Relaxed structures: amorphous Zn43In33Ga24 oxide

A learned potential made each cell by melting and quenching, and DFT then relaxed it at 0 K.

A cell of the glass, with its volume free (Ga11In15O58Zn19), relaxed in r2SCAN+rVV10:
103
Lattice="10.8187 0 0 0 10.8187 0 0 0 10.8187" pbc="T T T"
Ga 0.225 1.875 0.009
O 0.78 9.054 0.11
O 10.588 5.914 0.232
O 5.482 8.43 0.368
O 3.297 4.104 0.5
O 4.12 0.352 0.648
O 9.056 2.043 0.727
In 9.18 4.176 0.845
O 6.029 3.059 0.9
O 0.44 3.511 0.95
O 7.965 7.429 0.926
In 9.998 7.771 0.91
In 1.697 5.32 1.224
O 7.279 0.011 1.434
Ga 4.963 4.497 1.431
O 0.56 1.02 1.642
Zn 6.983 8.987 1.741
Ga 0.89 10.059 1.733
Zn 4.615 7.372 1.813
O 9.888 9.566 1.975
O 2.775 6.867 2.168
Zn 4.09 10.415 2.431
In 9.041 0.772 2.459
Zn 6.051 2.013 2.539
O 5.779 5.915 2.579
O 8.46 4.565 2.713
Zn 7.831 6.384 2.711
Zn 0.712 2.661 2.835
O 10.087 6.927 2.839
O 2.21 9.839 2.925
O 4.615 3.703 3.106
O 1.231 4.757 3.202
O 4.63 8.689 3.307
O 7.578 8.243 3.505
O 4.998 0.792 3.627
O 7.721 1.843 3.66
Zn 2.909 4.033 3.936
In 2.603 8.076 3.955
In 9.616 8.672 4.042
O 2.122 2.252 4.19
Ga 0.138 5.895 4.242
O 9.956 10.7 4.187
O 10.157 2.621 4.307
Ga 5.563 4.958 4.31
Ga 8.565 3.768 4.459
Zn 6 8.451 4.639
O 0.65 7.674 4.889
O 6.784 3.811 5.035
In 3.584 1.064 5.075
O 9.268 5.58 5.067
Zn 6.795 1.716 5.337
O 6.226 6.527 5.442
Ga 9.665 1.101 5.466
O 4.01 4.717 5.458
Zn 1.008 2.883 5.73
O 0.982 4.877 5.816
O 3.25 7.474 5.829
Zn 8.147 6.791 6.04
O 9.073 8.506 6.156
O 2.842 10.347 6.204
O 5.224 1.624 6.397
Zn 2.58 5.799 6.416
O 5.916 9.312 6.362
O 9.002 3.417 6.495
O 8.188 0.674 6.582
O 0.131 1.346 6.816
Zn 0.155 8.093 6.763
Zn 10.096 4.926 6.891
O 2.575 2.287 6.967
In 4.4 3.436 7.135
In 4.035 8.903 7.13
Ga 5.794 6.341 7.242
In 7.664 9.458 7.507
In 1.831 0.413 7.842
O 5.906 4.652 7.897
O 10.549 6.556 7.887
O 7.284 7.237 7.989
In 9.336 2.205 8.065
O 2.948 4.771 8.142
O 0.935 9.275 8.09
Zn 5.811 1.146 8.163
O 4.474 7.121 8.305
Zn 1.83 3.244 8.586
O 0.013 3.899 8.832
O 7.483 2.013 9.011
O 3.416 9.699 9.033
O 4.698 2.492 9.113
O 6.195 10.397 9.15
Ga 0.382 5.688 9.32
Zn 10.417 9.747 9.366
O 10.091 0.86 9.527
Ga 3.763 5.776 9.472
O 8.582 9.367 9.452
Zn 2.071 8.422 9.602
O 1.838 1.658 9.739
In 6.417 3.682 9.734
O 2.08 6.493 9.975
In 6.971 6.888 10.046
O 8.006 4.968 10.149
In 7.942 0.452 10.348
Ga 4.8 9.932 10.293
O 5.261 5.631 10.574
Zn 3.619 2.116 10.722

A cell of the glass, with its volume free (Ga10In14O55Zn19), relaxed in r2SCAN+rVV10:
98
Lattice="10.6252 0 0 0 10.6252 0 0 0 10.6252" pbc="T T T"
O 9.558 8.819 0.178
Zn 0.396 10.235 0.166
O 2.81 4.509 0.461
Zn 3.548 1.219 0.711
O 6.418 7.887 0.804
Zn 9.329 1.916 1.018
O 6.124 4.674 0.965
O 8.78 6.048 0.963
O 0.772 6.451 0.954
O 3.871 7.083 1.068
O 10.595 3.389 1.373
Ga 6.578 0.248 1.477
O 4.772 0.108 1.845
In 8.278 8.022 1.78
Zn 3.849 8.866 1.84
O 1.864 9.266 1.912
O 10.26 0.27 1.977
O 7.591 1.781 2.034
Zn 5.718 6.417 2.012
Zn 10.057 5.18 2.111
Ga 0.868 7.751 2.249
Zn 3.081 5.402 2.297
O 2.531 1.452 2.506
In 6.303 3.425 2.634
O 7.434 9.804 2.777
Ga 1.233 0.148 2.896
Zn 1.184 2.921 2.895
O 9.914 8.082 3.116
O 4.89 5.079 3.207
O 2.017 6.823 3.36
O 7.023 7.133 3.418
In 8.929 0.457 3.622
O 4.394 8.982 3.745
O 2.242 4.224 3.754
In 4.013 0.56 3.882
O 10.623 1.813 4.014
O 10.164 5.153 4.003
O 5.085 2.457 4.107
O 7.722 3.859 4.089
Zn 6.292 8.807 4.137
O 1.968 10.243 4.572
Ga 1.269 5.593 4.806
In 7.43 5.718 4.833
In 2.787 8.121 4.836
In 4.058 4.242 4.952
In 9.542 3.238 5.124
Zn 9.847 7.944 5.066
O 8.006 1.271 5.297
O 9.668 9.893 5.37
Zn 6.269 1.872 5.645
O 3.123 6.039 5.577
O 4.759 0.495 5.833
O 0.914 7.353 5.804
O 6.765 9.257 5.968
O 0.604 4.461 6.206
O 5.817 5.293 6.156
O 8.625 6.798 6.172
In 0.798 0.141 6.265
Ga 8.207 10.351 6.55
O 3.767 8.441 6.595
O 10.488 1.94 6.727
O 3.214 3.587 6.772
O 8.57 3.913 6.926
Ga 5.162 9.569 6.971
Zn 4.055 1.861 7.17
Ga 1.443 3.091 7.239
In 4.278 6.425 7.256
O 2.236 1.33 7.51
O 5.83 2.499 7.526
In 9.912 5.444 7.532
Ga 7.716 7.59 7.678
Zn 1.523 7.718 7.709
In 6.718 4.372 7.883
O 8.782 9.038 7.902
O 1.301 9.578 7.92
O 7.771 0.829 8.005
O 5.921 7.92 8.045
In 9.269 2.307 8.433
O 4.582 10.566 8.475
O 8.106 6.041 8.741
Ga 2.702 10.533 8.676
O 0.422 3.607 8.786
O 0.476 6.512 8.794
O 3.167 7.255 8.93
O 5.172 5.371 8.99
Ga 6.245 1.476 9.168
O 7.625 3.182 9.537
Zn 8.53 10.062 9.55
In 5.133 7.383 9.93
O 9.786 1.005 10.001
Zn 9.941 7.017 10.208
O 6.864 0.106 10.333
O 4.843 2.191 10.276
O 2.184 0.265 10.375
Zn 4.609 4.083 10.381
Zn 2.284 6.358 10.358
Zn 1.144 3.754 10.512
Zn 7.727 4.88 10.525

A cell of the glass, with its volume free (Ga11In15O58Zn19), relaxed in r2SCAN+rVV10:
103
Lattice="10.9391 0 0 0 10.9391 0 0 0 10.9391" pbc="T T T"
O 9.972 3.227 0.166
O 10.254 0.036 0.586
O 4.446 3.797 0.591
O 8.677 7.885 0.565
Zn 10.498 4.948 0.714
Ga 1.112 10.106 0.733
O 1.848 0.878 1.126
Zn 4.887 8.781 1.053
In 8.33 9.996 1.087
O 2.311 6.115 1.206
In 5.142 2.035 1.256
In 0.019 1.918 1.446
Ga 3.978 5.328 1.415
O 3.124 9.448 1.377
O 7.843 4.821 1.459
Zn 10.334 7.404 1.471
O 5.094 6.763 1.579
In 7.151 6.861 1.661
O 0.543 8.833 1.952
O 6.557 9.088 1.979
Zn 2.389 7.871 2.107
O 10.478 5.761 2.439
Zn 2.918 0.051 2.626
O 1.165 3.21 2.67
O 6.565 1.854 2.753
O 9.423 2.022 2.927
O 3.909 1.659 3.103
In 7.856 3.474 3.083
O 8.695 10.197 3.103
O 3.569 4.801 3.232
In 1.442 5.348 3.154
O 7.895 7.157 3.587
Zn 7.327 9.014 3.815
O 1.851 7.306 3.915
Zn 0.55 8.799 4.013
Zn 2.53 2.797 4.134
O 6.317 4.721 4.143
Ga 9.499 0.424 4.232
Ga 5.424 1.472 4.168
Zn 10.681 3.167 4.169
O 2.212 10.116 4.151
Ga 4.693 5.76 4.327
O 4.81 7.583 4.633
O 9.042 4.224 4.665
Ga 8.335 5.92 4.83
O 0.038 1.368 4.915
O 1.234 4.309 4.998
Zn 3.142 8.506 5.014
O 10.329 9.708 5.221
O 5.386 10.908 5.264
O 8.352 1.009 5.65
O 5.472 2.536 5.651
O 9.768 6.766 5.788
O 7.425 9.113 5.879
In 1.354 10.911 5.937
O 2.585 1.884 5.98
Ga 6.026 4.254 6.066
O 4.359 5.175 6.135
Zn 6.091 7.645 6.135
Ga 6.981 10.895 6.226
O 7.119 5.887 6.285
In 0.092 5.333 6.369
O 1.999 8.922 6.515
Zn 9.932 1.731 6.698
In 9.322 8.574 6.736
In 4.402 1.257 6.987
O 10.702 3.475 7.288
O 0.163 0.438 7.586
In 1.979 3.269 7.551
O 1.662 5.37 7.666
In 3.442 6.446 7.654
O 5.067 7.768 7.72
O 6.611 3.706 7.813
O 6.401 0.662 7.903
Zn 7.801 5.52 8.076
O 3.46 10.838 8.21
O 8.118 7.473 8.328
Zn 1.295 9.071 8.31
O 3.812 2.65 8.512
Ga 7.301 2.153 8.634
O 10.285 8.91 8.555
O 9.097 1.836 8.651
Zn 3.993 9.106 8.804
O 2.537 7.837 9.072
Ga 10.327 3.221 9.191
O 9.078 4.672 9.261
Zn 6.37 7.496 9.264
O 1.17 2.578 9.429
In 10.042 10.906 9.358
In 5.054 4.087 9.5
O 3.636 5.516 9.521
Zn 9.52 7.433 9.673
Zn 6.081 10.733 9.825
In 2.684 1.072 9.855
O 6.607 5.612 9.916
O 1.306 10.327 9.868
O 5.445 8.926 10.137
O 7.973 10.641 10.107
Zn 1.944 6.352 10.172
O 6.773 2.772 10.341
Ga 7.841 4.316 10.636
O 0.025 6.497 10.569
O 4.624 0.733 10.752

A cell of the glass, with its volume free (Ga10In14O55Zn19), relaxed in r2SCAN+rVV10:
98
Lattice="10.6832 0 0 0 10.6832 0 0 0 10.6832" pbc="T T T"
In 10.246 2.964 0.076
Zn 1.654 5.398 0.153
O 5.534 2.945 0.375
Zn 1.727 0.64 0.784
O 8.342 3.418 0.782
O 9.077 6.293 0.906
O 6.454 8.444 0.978
In 3.95 8.661 1.077
O 9.705 9.222 1.105
In 4.523 4.758 1.214
Ga 0.636 8.297 1.176
O 2.007 9.49 1.245
O 0.088 1.582 1.528
O 3.471 6.646 1.527
Zn 8.312 7.913 1.531
O 7.32 0.441 1.575
O 0.617 4.413 1.551
O 2.884 1.725 1.857
In 6.897 2.578 2.017
In 9.313 0.328 2.185
Ga 10.103 5.664 2.287
Zn 1.61 3.007 2.628
O 0.623 7.129 2.687
O 4.515 9.886 2.675
O 6.116 4.462 2.768
Zn 6.377 9.476 2.807
O 3.27 4.213 2.874
Zn 2.523 6.104 3.046
Ga 3.856 0.856 3.132
O 7.714 7.984 3.362
O 5.356 1.974 3.582
O 8.154 2.143 3.743
O 9.033 5.303 3.718
Ga 4.713 4.142 4.037
O 10.026 10.526 4.057
In 7.088 6.128 4.175
O 0.611 3.075 4.339
O 5.006 5.987 4.529
Zn 1.129 7.865 4.518
Ga 6.761 1.277 4.629
O 6.832 10.182 4.558
O 2.85 0.995 4.72
In 9.152 3.602 4.913
O 2.025 5.993 4.87
O 2.873 8.505 4.998
In 8.636 9.133 4.981
In 0.535 1.12 5.146
Zn 1.355 4.461 5.656
O 10.404 8.302 5.65
O 4.288 3.528 5.755
O 7.261 4.508 5.757
In 3.725 6.87 5.929
Zn 3.064 10.083 5.942
O 7.801 7.309 6.028
O 6.627 1.831 6.417
O 9.757 2.138 6.442
Zn 3.014 2.15 6.432
O 10.137 4.85 6.411
Zn 9.76 6.694 6.408
Ga 5.91 3.554 6.618
O 1.629 0.53 6.84
O 8.05 9.982 6.919
Zn 6.395 8.664 7.091
O 4.68 9.758 7.098
O 1.607 3.338 7.252
Zn 7.139 5.927 7.283
O 5.401 6.921 7.306
Zn 5.471 0.714 7.522
O 2.664 6.384 7.71
In 8.386 1.239 7.813
Ga 10.43 3.619 7.782
O 10.238 7.329 8.235
O 4.017 1.924 8.326
O 5.824 4.272 8.27
In 9.086 8.953 8.44
Ga 1.047 0.275 8.577
Zn 1.482 7.595 8.609
O 8.901 3.034 8.806
O 9.906 0.103 8.868
In 4.313 5.853 8.867
O 1.995 9.434 8.899
Zn 3.915 9.43 8.893
Zn 2.482 3.118 9.017
O 6.647 1.048 9.119
O 7.857 6.118 9.086
O 7.132 8.81 9.126
O 0.252 4.494 9.444
O 1.334 1.7 9.77
Zn 9.784 6.158 9.771
O 4.516 7.822 9.82
Ga 4.961 1.622 9.941
In 7.25 4.177 9.868
O 3.212 4.506 10.144
Ga 6.441 7.358 10.096
O 4.591 10.554 10.433
O 0.935 7.109 10.478
O 5.828 5.659 10.567
Zn 6.665 10.232 10.568

A cell of the glass, with its volume free (Ga11In15O58Zn19), relaxed in r2SCAN+rVV10:
103
Lattice="10.8756 0 0 0 10.8756 0 0 0 10.8756" pbc="T T T"
In 9.439 8.42 0.002
In 5.843 3.259 0.14
O 7.676 7.178 0.12
Zn 10.075 0.485 0.381
O 5.527 1.226 0.589
Ga 3.675 5.381 0.672
O 7.537 4.333 0.785
O 10.601 6.519 0.833
Zn 6.492 10.398 0.861
In 2.184 2.301 1.223
O 8.812 1.823 1.276
O 4.07 3.474 1.365
Ga 6.999 6.051 1.416
O 2.401 9.154 1.417
O 5.215 6.081 1.514
O 0.47 0.91 1.88
O 0.907 3.826 1.892
O 10.095 9.059 1.88
O 2.593 6.024 2.14
In 1.123 7.636 2.107
Zn 9.642 5.694 2.417
Zn 4.859 1.92 2.559
O 7.115 9.957 2.66
O 3.115 1.227 2.805
In 10.322 2.566 2.801
Zn 7.784 1.015 2.851
O 7.952 6.716 2.925
Zn 8.541 8.575 3.002
Zn 4.296 6.379 3.316
O 4.416 8.341 3.321
O 6.453 2.219 3.44
O 9.112 4.122 3.352
Ga 1.59 4.83 3.404
In 3.043 9.982 3.416
In 10.861 10.42 3.532
O 0.27 6.225 3.564
Zn 7.219 3.869 3.882
O 1.365 8.689 3.933
Ga 5.841 9.293 3.93
O 9.365 1.053 4.062
O 5.738 5.279 4.198
O 0.821 3.309 4.448
Zn 2.285 2.021 4.485
O 4.88 10.751 4.479
O 9.581 9.118 4.573
O 2.952 5.149 4.688
O 1.593 0.224 4.797
In 7.223 6.417 5.211
In 0.012 7.529 5.263
O 6.709 8.451 5.28
Zn 9.974 4.209 5.377
Zn 4.571 4.274 5.468
O 7.972 4.527 5.607
O 3.786 2.424 5.738
Zn 8.909 1.293 5.924
Zn 8.332 9.059 6.133
O 8.932 7.185 6.237
In 5.273 0.755 6.313
O 0.204 5.618 6.262
Zn 2.055 5.175 6.45
Zn 1.778 10.254 6.526
O 7.068 1.745 6.668
O 9.578 2.876 6.846
O 5.509 4.849 7.083
O 0.778 8.666 7.071
O 3.483 0.064 7.185
O 8.907 10.56 7.18
Ga 2.809 1.848 7.295
In 7.309 3.741 7.441
O 2.984 6.668 7.351
O 1.144 0.996 7.795
O 1.978 3.602 7.797
Zn 9.936 6.191 7.76
Zn 10.158 9.456 8.171
O 5.927 10.77 8.326
In 0.001 2.681 8.392
In 4.655 6.214 8.442
O 6.266 7.459 8.428
Ga 1.827 7.66 8.392
O 8.404 5.168 8.535
O 4.211 2.286 8.559
In 7.814 0.731 8.734
O 9.166 7.884 8.859
O 0.625 6.423 9.036
Ga 7.752 6.704 9.194
Ga 3.192 3.654 9.263
O 2.509 9.15 9.283
Zn 6.327 9.113 9.305
O 7.239 2.726 9.46
Zn 1.438 10.775 9.507
O 9.571 1.525 9.6
In 4.395 0.514 9.698
O 4.702 4.633 9.873
O 10.688 9.921 10.021
O 10.343 3.884 10.109
O 2.495 1.278 10.341
O 3.46 6.86 10.276
O 7.816 10.032 10.345
Ga 0.541 5.315 10.522
O 2.179 4.401 10.596
Ga 8.737 3.069 10.667
O 4.954 9.555 10.708
Ga 3.389 8.587 10.866

A cell of the glass, with its volume free (Ga11In15O58Zn19), relaxed in r2SCAN+rVV10:
103
Lattice="10.9577 0 0 0 10.9577 0 0 0 10.9577" pbc="T T T"
O 5.781 8.862 0.128
O 9.248 9.497 0.082
O 1.236 10.443 0.164
O 3.667 3.153 0.337
O 7.835 6.493 0.52
In 5.26 1.731 0.698
In 1.895 7.268 0.691
O 7.174 0.828 0.946
In 7.36 9.703 1.039
Zn 1.87 3.534 1.075
O 6.284 3.602 1.217
In 4.459 4.899 1.411
In 10.523 10.593 1.36
O 2.421 5.432 1.482
O 10.904 7.562 1.482
In 2.798 10.601 1.504
Zn 4.986 8.143 1.74
O 10.068 1.657 2.141
O 3.092 8.577 2.111
Zn 7.436 6.443 2.341
O 4.247 0.844 2.41
Ga 8.317 1.193 2.378
O 5.43 6.433 2.563
O 8.781 10.301 2.659
O 6.243 9.296 2.931
O 2.016 2.976 3.036
Ga 6.646 3.529 3.03
O 1.013 10.781 2.965
O 7.916 4.759 3.154
Ga 10.617 7.079 3.222
Zn 0.515 1.706 3.555
O 7.156 1.881 3.627
O 4.876 3.942 3.6
O 8.743 7.324 3.584
O 10.702 5.441 4.029
Zn 2.965 8.08 4.046
In 5.246 10.923 4.005
O 1.009 8.016 4.139
Ga 3.453 2.916 4.231
Zn 1.069 4.236 4.414
In 7.905 9.174 4.37
Ga 0.429 9.756 4.403
Zn 5.288 5.778 4.466
In 8.742 5.449 4.923
O 4.02 9.504 5.072
O 4.036 1.444 5.223
O 9.799 9.301 5.193
O 0.722 2.481 5.348
O 3.845 6.814 5.266
O 6.89 10.913 5.287
Zn 7.944 1.614 5.542
O 2.701 4.091 5.607
O 6.708 5.68 5.749
O 8.622 3.556 5.782
O 1.164 10.585 5.816
Zn 4.975 8.107 6.226
O 6.924 8.505 6.201
O 9.54 0.973 6.447
Zn 10.432 7.964 6.404
Zn 10.147 2.804 6.603
Zn 2.826 5.846 6.619
In 3.039 10.647 6.574
Zn 5.03 1.931 6.831
O 9.388 6.365 6.775
Ga 1.908 2.833 6.969
Zn 7.127 4.122 6.967
O 1.167 6.936 7.118
Zn 6.682 10.277 7.12
O 6.839 2.199 7.19
Ga 10.945 0.146 7.274
In 7.435 7.041 7.631
O 4.821 10.956 7.732
O 0.453 3.717 7.784
O 1.655 1.067 7.866
O 3.585 2.739 7.868
O 10.79 9.287 7.909
O 5.333 7.801 8.209
O 2.827 9.266 8.153
In 10.847 5.653 8.25
O 3.366 5.402 8.397
O 6.985 5.228 8.476
Ga 1.358 8.298 8.476
O 7.509 10.774 8.794
Ga 7.269 1.66 8.996
O 8.642 8.089 8.964
O 10.199 0.53 9.089
Zn 3.802 1.267 9.113
Ga 9.185 9.897 9.148
Ga 4.43 6.57 9.298
Zn 4.17 3.871 9.441
In 4.534 9.42 9.488
O 5.594 2.199 9.621
Zn 0.991 0.975 9.84
O 0.66 7.248 9.824
O 8.305 2.891 9.858
O 9.753 5.196 9.94
Zn 10.133 3.234 10.133
O 3.431 7.743 10.344
In 7.349 4.716 10.449
O 5.216 5.372 10.458
O 3.928 0.157 10.653
In 9.597 7.241 10.711
O 0.798 2.64 10.769
